Relaxed structures: R-3m PdCoO2(01-12) on P-6m2 NbN(10-10)

1 cell of PdCoO2(01-12) on 2 of NbN(10-10), with [2-1-10] along [0001]; the film is strained by +2.0% and −3.9% in the plane and +1.3% along its normal. The learned potential PET-MAD placed the film on the substrate, for up to three pairs of terminations. DFT then relaxed up to 6 Å on each side of the interface, with the rest of the substrate held and the rest of the film rigid, and the same atoms of each slab alone.

The interface (5 Co, 10 N, 10 Nb, 10 O and 5 Pd atoms), relaxed in r2SCAN+rVV10:
40
Lattice="2.8728 0 0 0 5.8961 0 0 0 38.4" pbc="T T F"
Nb 2.872 2.946 7.684
Nb 2.872 5.895 7.684
N 1.434 1.471 8.526
N 1.434 4.419 8.526
Nb 2.872 1.473 10.21
Nb 2.872 4.421 10.21
N 1.434 2.947 11.071
N 1.434 5.895 11.071
Nb 0 0 12.775
Nb 0 2.948 12.775
N 1.436 1.474 13.626
N 1.436 4.422 13.626
Nb 0 1.465 15.335
Nb 0 4.424 15.335
N 1.437 0.007 16.206
N 1.437 2.941 16.165
Nb 0 2.972 17.882
Nb 0 0.01 17.957
N 1.437 4.37 18.497
N 1.437 1.544 18.612
O 0 0.074 20.093
Co 1.437 1.164 20.553
Pd 0.001 4.12 20.726
O 0 2.224 21.174
O 1.437 0.624 22.409
Co 0.001 1.69 22.981
Pd 1.437 4.649 23.016
O 1.437 2.769 23.568
O 0.001 1.155 24.794
Co 1.437 2.229 25.372
Pd 0.002 5.175 25.369
O 0.001 3.304 25.941
O 1.438 1.693 27.175
Pd 1.438 5.712 27.731
Co 0 2.762 27.759
O 1.438 3.834 28.317
O 0 2.25 29.588
Pd 0 0.323 30.059
Co 1.437 3.396 30.109
O 2.872 4.381 30.707

The strained slab of R-3m PdCoO2(01-12) alone (5 Co, 10 O and 5 Pd atoms), relaxed in r2SCAN+rVV10:
20
Lattice="2.8728 0 0 0 5.8961 0 0 0 24" pbc="T T F"
O 0.001 0.038 6.665
Co 1.437 1.031 7.258
Pd 0.001 4.089 7.29
O 0.001 2.172 7.795
O 1.437 0.585 9.052
Co 0.001 1.661 9.609
Pd 1.437 4.609 9.629
O 1.437 2.735 10.193
O 0.001 1.123 11.427
Co 1.437 2.197 12.001
Pd 0.001 5.143 11.998
O 0.001 3.272 12.57
O 1.438 1.661 13.804
Co 0 2.73 14.389
Pd 1.438 5.68 14.36
O 1.438 3.802 14.946
O 0 2.218 16.217
Pd 0 0.291 16.688
Co 1.436 3.364 16.738
O 2.872 4.349 17.336
